Relaxed structures: F-43m CdSe(110) on R3m GeTe(11-20)

1 cell of CdSe(110) on 1 of GeTe(11-20), with [1-10] along [1-10-1]; the film is strained by +1.6% and −3.3% in the plane and +1.1% along its normal. The learned potential PET-MAD placed the film on the substrate, for up to three pairs of terminations. DFT then relaxed up to 6 Å on each side of the interface, with the rest of the substrate held and the rest of the film rigid, and the same atoms of each slab alone.

The strained slab of F-43m CdSe(110) alone (11 Cd and 11 Se atoms), relaxed in r2SCAN+rVV10:
22
Lattice="4.3195 0 0 0.281 6.0019 0 0 0 35.84" pbc="T T F"
Se 1.584 5.697 6.816
Cd 3.75 4.489 7.549
Cd 1.377 1.024 9.072
Se 3.554 2.545 9.247
Se 1.551 5.577 11.33
Cd 3.705 4.056 11.418
Cd 1.386 1.012 13.55
Se 3.557 2.532 13.549
Cd 3.687 4.013 15.735
Se 1.538 5.533 15.734
Cd 1.386 1.012 17.919
Se 3.557 2.532 17.919
Cd 3.687 4.013 20.104
Se 1.538 5.533 20.103
Cd 1.386 1.012 22.289
Se 3.557 2.532 22.288
Cd 3.698 4.054 24.421
Se 1.546 5.575 24.506
Se 3.55 2.545 26.593
Cd 1.371 1.02 26.766
Cd 3.743 4.489 28.292
Se 1.576 5.699 29.024
